Relaxed structures from a DFT study of these cases:
- atomic P on the Al-terminated γ-TiAl(110) surface; indices of the four-atom cell, 1.5 P atoms/nm²
- subsurface interstitial P under the Al-terminated γ-TiAl(110) surface; indices of the four-atom cell, 1.5 P atoms/nm²
- inward diffusion of P at the Al-terminated γ-TiAl(110) surface; indices of the four-atom cell, 1.5 P atoms/nm²
- outward diffusion of P at the Al-terminated γ-TiAl(110) surface; indices of the four-atom cell, 1.5 P atoms/nm²
- the transition state for diffusion of P into the Al-terminated γ-TiAl(110) surface; indices of the four-atom cell, 1.5 P atoms/nm²

They can include metastable forms, forms that only their symmetry keeps from distorting, and reference structures, such as a clean host or a free molecule. Many lattices were held, and may come from another functional. Learned potentials proposed many of the starting structures, and made any amorphous part.

A slab (30 Al, 1 P and 24 Ti atoms), relaxed in rev-vdW-DF2 with the first 18 atoms held:
55
Lattice="8.5959 0 0 -2.7507 7.9604 0 0 0 24.7" pbc="T T F"
Al 4.298 0 5.5
Al -0.459 1.327 5.5
Al 3.381 2.654 5.5
Al -1.375 3.98 5.5
Al 2.464 5.307 5.5
Al -2.292 6.634 5.5
Ti 1.92 0.663 6.904
Ti 5.759 1.99 6.904
Ti 1.003 3.317 6.904
Ti 4.842 4.644 6.904
Ti 0.086 5.97 6.904
Ti 3.925 7.297 6.904
Al 4.298 0 8.307
Al -0.459 1.327 8.307
Al 3.381 2.654 8.307
Al -1.375 3.98 8.307
Al 2.464 5.307 8.307
Al -2.292 6.634 8.307
Ti 1.919 0.663 9.728
Ti 5.759 1.99 9.726
Ti 1.004 3.317 9.728
Ti 4.843 4.642 9.73
Ti 0.086 5.97 9.73
Ti 3.924 7.298 9.731
Al 8.135 1.325 11.115
Al 3.383 2.656 11.115
Al 7.218 3.983 11.118
Al 2.468 5.309 11.122
Al 6.3 6.631 11.122
Al 1.549 7.958 11.118
Ti 1.913 0.66 12.495
Ti 5.759 1.991 12.496
Ti 1.008 3.321 12.495
Ti 4.842 4.645 12.53
Ti 0.086 5.971 12.507
Ti 3.926 7.296 12.53
Al 8.13 1.327 13.913
Al 3.386 2.655 13.912
Al -1.377 3.984 13.919
Al 2.459 5.31 13.938
Al -2.288 6.633 13.939
Al 1.546 7.959 13.919
Ti 1.885 0.668 15.334
Ti 5.758 1.991 15.319
Ti 1.035 3.314 15.334
Ti 4.834 4.659 15.373
Ti 0.085 5.971 15.367
Ti 3.933 7.282 15.373
Al 4.274 0.021 16.627
Al -0.459 1.356 16.629
Al 3.379 2.625 16.629
Al -1.353 3.961 16.627
Al 2.293 5.245 16.761
Al -2.123 6.698 16.762
P 4.383 5.969 17.545

A slab (30 Al, 1 P and 24 Ti atoms), relaxed in rev-vdW-DF2 with the first 18 atoms held:
55
Lattice="8.5959 0 0 -2.7507 7.9604 0 0 0 24.7" pbc="T T F"
Al 4.298 0 5.5
Al -0.459 1.327 5.5
Al 3.381 2.654 5.5
Al -1.375 3.98 5.5
Al 2.464 5.307 5.5
Al -2.292 6.634 5.5
Ti 1.92 0.663 6.904
Ti 5.759 1.99 6.904
Ti 1.003 3.317 6.904
Ti 4.842 4.644 6.904
Ti 0.086 5.97 6.904
Ti 3.925 7.297 6.904
Al 4.298 0 8.307
Al -0.459 1.327 8.307
Al 3.381 2.654 8.307
Al -1.375 3.98 8.307
Al 2.464 5.307 8.307
Al -2.292 6.634 8.307
Ti 1.92 0.663 9.722
Ti 5.754 1.995 9.713
Ti 1.008 3.323 9.737
Ti 4.842 4.644 9.739
Ti 0.08 5.965 9.737
Ti 3.93 7.292 9.713
Al -0.46 1.33 11.102
Al 3.38 2.661 11.13
Al 7.213 3.983 11.131
Al 2.47 5.306 11.13
Al 6.304 6.627 11.132
Al 1.549 7.959 11.102
Ti 1.921 0.664 12.489
Ti 5.741 2.044 12.49
Ti 0.988 3.338 12.509
Ti 0.101 5.954 12.51
Ti 3.94 7.245 12.49
Ti 4.84 4.644 12.563
Al -0.236 1.406 13.891
Al 1.328 7.886 13.897
Al 3.406 2.67 14.016
Al 7.178 3.972 14.015
Al 2.502 5.319 14.017
Al 6.274 6.62 14.015
P 6.221 0.666 14.324
Ti 1.919 0.666 15.323
Ti 0.998 3.338 15.319
Ti 0.084 5.953 15.32
Ti 4.839 4.645 15.607
Ti 5.686 2.136 16.01
Ti 3.979 7.149 16.012
Al -0.299 1.392 16.8
Al 3.168 2.624 16.811
Al -1.215 4.07 16.801
Al 2.292 5.215 16.806
Al -2.092 6.669 16.806
Al 1.376 7.896 16.81

A slab (30 Al, 1 P and 24 Ti atoms), relaxed in rev-vdW-DF2 with the first 18 atoms held:
55
Lattice="8.5959 0 0 -2.7507 7.9604 0 0 0 24.7" pbc="T T F"
Al 4.298 0 5.5
Al -0.459 1.327 5.5
Al 3.381 2.654 5.5
Al -1.375 3.98 5.5
Al 2.464 5.307 5.5
Al -2.292 6.634 5.5
Ti 1.92 0.663 6.904
Ti 5.759 1.99 6.904
Ti 1.003 3.317 6.904
Ti 4.842 4.644 6.904
Ti 0.086 5.97 6.904
Ti 3.925 7.297 6.904
Al 4.298 0 8.307
Al -0.459 1.327 8.307
Al 3.381 2.654 8.307
Al -1.375 3.98 8.307
Al 2.464 5.307 8.307
Al -2.292 6.634 8.307
Ti 1.924 0.661 9.748
Ti 0.997 3.312 9.727
Ti 4.85 4.644 9.726
Ti 0.074 5.963 9.728
Ti 3.934 7.299 9.722
Ti 5.763 1.983 9.753
Al 4.292 0.003 11.052
Al -0.452 1.328 11.143
Al 3.387 2.668 11.112
Al 7.209 3.97 11.141
Al 2.462 5.293 11.086
Al -2.292 6.644 11.132
Ti 2.018 0.673 12.541
Ti 1.02 3.322 12.499
Ti 4.827 4.651 12.523
Ti 0.117 6 12.471
Ti 3.853 7.294 12.454
Ti 5.696 1.939 12.573
P 4.252 0.066 13.885
Al -0.46 1.356 13.91
Al 3.381 2.742 13.934
Al 7.201 4.015 13.915
Al 2.456 5.266 13.873
Al 6.277 6.69 13.898
Ti 3.72 7.364 15.07
Ti 0.136 6.105 15.233
Ti 2.025 0.767 15.312
Ti 0.99 3.379 15.314
Ti 5.711 2.034 15.405
Ti 4.803 4.749 15.381
Al -0.384 1.378 16.634
Al -1.366 4.089 16.617
Al -2.231 6.77 16.602
Al 3.341 2.758 16.674
Al 2.356 5.365 16.674
Al 4.212 0.024 16.752
Al 3.929 7.333 17.77

A slab (30 Al, 1 P and 24 Ti atoms), relaxed in rev-vdW-DF2 with the first 18 atoms held:
55
Lattice="8.5959 0 0 -2.7507 7.9604 0 0 0 24.7" pbc="T T F"
Al 4.298 0 5.5
Al -0.459 1.327 5.5
Al 3.381 2.654 5.5
Al -1.375 3.98 5.5
Al 2.464 5.307 5.5
Al -2.292 6.634 5.5
Ti 1.92 0.663 6.904
Ti 5.759 1.99 6.904
Ti 1.003 3.317 6.904
Ti 4.842 4.644 6.904
Ti 0.086 5.97 6.904
Ti 3.925 7.297 6.904
Al 4.298 0 8.307
Al -0.459 1.327 8.307
Al 3.381 2.654 8.307
Al -1.375 3.98 8.307
Al 2.464 5.307 8.307
Al -2.292 6.634 8.307
Ti 5.618 1.847 9.702
Ti 1.192 3.297 9.71
Ti 1.983 0.663 9.802
Ti 3.918 7.268 9.789
Ti 4.951 4.642 9.922
Ti -0.03 5.861 9.938
Al 7.399 3.424 10.564
Al 8.145 1.283 11.21
Al 2.379 5.444 11.247
Al 4.25 0.145 11.258
Al 3.373 2.815 11.28
Al -2.38 6.897 11.278
P -1.636 4.854 12.128
Ti 5.81 2.449 12.567
Ti 0.719 3.637 12.558
Ti 1.818 0.971 12.683
Ti 3.781 7.58 12.681
Ti 4.634 4.98 12.79
Ti 0.087 6.401 12.814
Al 4.22 0.413 14.108
Al -0.566 1.668 14.119
Al 3.251 2.994 14.087
Al 2.335 5.648 14.158
Al -2.417 7.01 14.16
Al -1.491 4.355 14.412
Ti 1.817 1.049 15.549
Ti 5.631 2.366 15.554
Ti 0.895 3.697 15.569
Ti 4.68 5.032 15.605
Ti -0.016 6.382 15.63
Ti 3.795 7.681 15.58
Al 4.194 0.406 16.88
Al -0.58 1.717 16.867
Al 3.251 3.02 16.863
Al 2.337 5.688 16.91
Al -2.425 7.036 16.897
Al -1.493 4.357 17.001

A slab (30 Al, 1 P and 24 Ti atoms), relaxed in rev-vdW-DF2 with the first 18 atoms held:
55
Lattice="8.5959 0 0 -2.7507 7.9604 0 0 0 24.7" pbc="T T F"
Al 4.298 0 5.5
Al -0.459 1.327 5.5
Al 3.381 2.654 5.5
Al -1.375 3.98 5.5
Al 2.464 5.307 5.5
Al -2.292 6.634 5.5
Ti 1.92 0.663 6.904
Ti 5.759 1.99 6.904
Ti 1.003 3.317 6.904
Ti 4.842 4.644 6.904
Ti 0.086 5.97 6.904
Ti 3.925 7.297 6.904
Al 4.298 0 8.307
Al -0.459 1.327 8.307
Al 3.381 2.654 8.307
Al -1.375 3.98 8.307
Al 2.464 5.307 8.307
Al -2.292 6.634 8.307
Ti 5.753 1.987 9.727
Ti 1.009 3.319 9.726
Ti 4.831 4.637 9.728
Ti 0.094 5.975 9.724
Ti 3.929 7.296 9.747
Ti 1.922 0.658 9.752
Al 6.297 6.639 11.05
Al 4.304 0.005 11.142
Al -0.455 1.346 11.11
Al 3.368 2.648 11.14
Al 7.217 3.97 11.087
Al 2.463 5.32 11.132
Ti 5.773 2.001 12.499
Ti 0.984 3.331 12.524
Ti 4.873 4.679 12.473
Ti 0.011 5.973 12.458
Ti 4.023 7.313 12.539
Ti 1.853 0.62 12.566
Al 4.293 0.038 13.907
Al -0.464 1.424 13.931
Al 3.358 2.697 13.912
Al 7.209 3.95 13.876
Al 2.436 5.371 13.897
P 6.256 6.702 13.887
Ti -0.117 6.048 15.077
Ti 4.889 4.787 15.234
Ti 5.742 2.06 15.315
Ti 4.026 7.411 15.31
Ti 1.864 0.722 15.388
Ti 0.961 3.433 15.381
Al 4.358 0.058 16.629
Al 3.386 2.769 16.612
Al 2.527 5.453 16.605
Al 8.096 1.439 16.669
Al 7.106 4.043 16.674
Al 6.225 6.67 16.739
Al 0.097 5.973 17.78

A slab (30 Al, 1 P and 24 Ti atoms), relaxed in rev-vdW-DF2 with the first 18 atoms held:
55
Lattice="8.5959 0 0 -2.7507 7.9604 0 0 0 24.7" pbc="T T F"
Al 4.298 0 5.5
Al -0.459 1.327 5.5
Al 3.381 2.654 5.5
Al -1.375 3.98 5.5
Al 2.464 5.307 5.5
Al -2.292 6.634 5.5
Ti 1.92 0.663 6.904
Ti 5.759 1.99 6.904
Ti 1.003 3.317 6.904
Ti 4.842 4.644 6.904
Ti 0.086 5.97 6.904
Ti 3.925 7.297 6.904
Al 4.298 0 8.307
Al -0.459 1.327 8.307
Al 3.381 2.654 8.307
Al -1.375 3.98 8.307
Al 2.464 5.307 8.307
Al -2.292 6.634 8.307
Ti 1.903 0.661 9.731
Ti 5.76 1.99 9.715
Ti 1.01 3.32 9.727
Ti 4.837 4.641 9.709
Ti 0.1 5.974 9.733
Ti 3.922 7.297 9.772
Al 4.302 0.003 11.124
Al 8.132 1.325 11.124
Al 3.379 2.644 11.111
Al -1.372 3.984 11.106
Al 2.468 5.32 11.131
Al 6.293 6.632 11.116
Ti 4.807 4.639 12.444
Ti 1.875 0.662 12.501
Ti 5.779 1.986 12.468
Ti 1.021 3.336 12.509
Ti 0.128 5.977 12.511
Ti 3.907 7.293 12.708
Al -0.401 1.37 13.913
Al 3.419 2.661 13.901
Al 7.189 3.923 13.874
Al -2.266 6.681 13.864
Al 1.468 7.939 13.88
Al 2.424 5.29 14.043
Ti 4.854 4.794 15.19
Ti 2.028 0.7 15.332
Ti 5.79 1.737 15.268
Ti -0.112 5.901 15.253
P 3.766 7.277 15.253
Ti 1.023 3.323 15.411
Al 3.476 2.767 16.612
Al 7.068 3.842 16.592
Al -0.387 1.267 16.667
Al 6.283 6.658 16.702
Al 1.433 7.709 16.685
Ti 3.255 5.614 16.968
Al 0.806 5.044 17.607

A slab (30 Al, 1 P and 24 Ti atoms), relaxed in rev-vdW-DF2 with the first 18 atoms held:
55
Lattice="8.5959 0 0 -2.7507 7.9604 0 0 0 24.7" pbc="T T F"
Al 4.298 0 5.5
Al -0.459 1.327 5.5
Al 3.381 2.654 5.5
Al -1.375 3.98 5.5
Al 2.464 5.307 5.5
Al -2.292 6.634 5.5
Ti 1.92 0.663 6.904
Ti 5.759 1.99 6.904
Ti 1.003 3.317 6.904
Ti 4.842 4.644 6.904
Ti 0.086 5.97 6.904
Ti 3.925 7.297 6.904
Al 4.298 0 8.307
Al -0.459 1.327 8.307
Al 3.381 2.654 8.307
Al -1.375 3.98 8.307
Al 2.464 5.307 8.307
Al -2.292 6.634 8.307
Ti 1.92 0.663 9.743
Ti 5.756 1.989 9.728
Ti 1.001 3.312 9.72
Ti 4.841 4.641 9.704
Ti 0.1 5.974 9.732
Ti 3.919 7.293 9.757
Al 4.307 0.007 11.148
Al 8.123 1.317 11.136
Al 3.385 2.641 11.114
Al -1.374 3.983 11.102
Al 2.461 5.326 11.117
Al -2.296 6.65 11.111
Ti 4.843 4.651 12.42
Ti 1.901 0.667 12.525
Ti 5.77 1.99 12.545
Ti 0.984 3.318 12.48
Ti 0.097 5.989 12.512
Ti 3.901 7.304 12.622
Al -2.304 6.681 13.844
Al 3.386 2.677 13.902
Al 7.203 4.011 13.881
Al 2.445 5.293 13.868
Al 4.307 0.009 14.031
Al 8.115 1.378 13.957
Ti 0.93 3.469 15.249
Ti 4.87 4.713 15.171
Ti 1.902 0.834 15.338
Ti 5.738 1.963 15.443
Ti -0.086 6.125 15.37
Ti 2.995 6.143 16.379
Al 5.844 6.893 16.484
Al 3.304 3.005 16.612
Al 7.095 4.132 16.629
Al -0.258 1.652 16.796
Al 3.932 0.15 16.894
P 6.401 0.31 17.298
Al 0.995 4.894 17.54

A slab (30 Al, 1 P and 24 Ti atoms), relaxed in rev-vdW-DF2 with the first 18 atoms held:
55
Lattice="8.5959 0 0 -2.7507 7.9604 0 0 0 24.7" pbc="T T F"
Al 4.298 0 5.5
Al -0.459 1.327 5.5
Al 3.381 2.654 5.5
Al -1.375 3.98 5.5
Al 2.464 5.307 5.5
Al -2.292 6.634 5.5
Ti 1.92 0.663 6.904
Ti 5.759 1.99 6.904
Ti 1.003 3.317 6.904
Ti 4.842 4.644 6.904
Ti 0.086 5.97 6.904
Ti 3.925 7.297 6.904
Al 4.298 0 8.307
Al -0.459 1.327 8.307
Al 3.381 2.654 8.307
Al -1.375 3.98 8.307
Al 2.464 5.307 8.307
Al -2.292 6.634 8.307
Ti 4.88 4.497 9.624
Ti 3.869 7.437 9.627
Ti 1.913 0.685 9.767
Ti 5.755 1.989 9.792
Ti 1.027 3.306 9.772
Ti 0.099 5.97 9.754
Al 4.281 0.006 11.227
Al -0.456 1.34 11.226
Al 3.383 2.642 11.224
Al -1.354 3.975 11.228
Al 2.242 5.231 11.213
Al -2.019 6.725 11.216
P 4.416 5.979 11.273
Ti 1.912 0.683 12.668
Ti 5.75 1.987 12.652
Ti 1.037 3.31 12.663
Ti 0.104 5.971 12.695
Ti 4.885 4.468 12.889
Ti 3.858 7.461 12.887
Al 4.262 0.001 14.148
Al -0.431 1.346 14.137
Al -1.336 3.977 14.132
Al -2.284 6.636 14.143
Al 3.359 2.627 14.15
Al 2.466 5.301 14.153
Ti 1.945 0.669 15.546
Ti 5.765 1.988 15.547
Ti 0.985 3.306 15.542
Ti 4.86 4.642 15.648
Ti 0.091 5.966 15.564
Ti 3.914 7.29 15.647
Al 4.276 0.002 16.896
Al -0.436 1.333 16.878
Al 3.366 2.64 16.887
Al -1.344 3.973 16.888
Al 2.431 5.28 16.903
Al -2.254 6.652 16.894
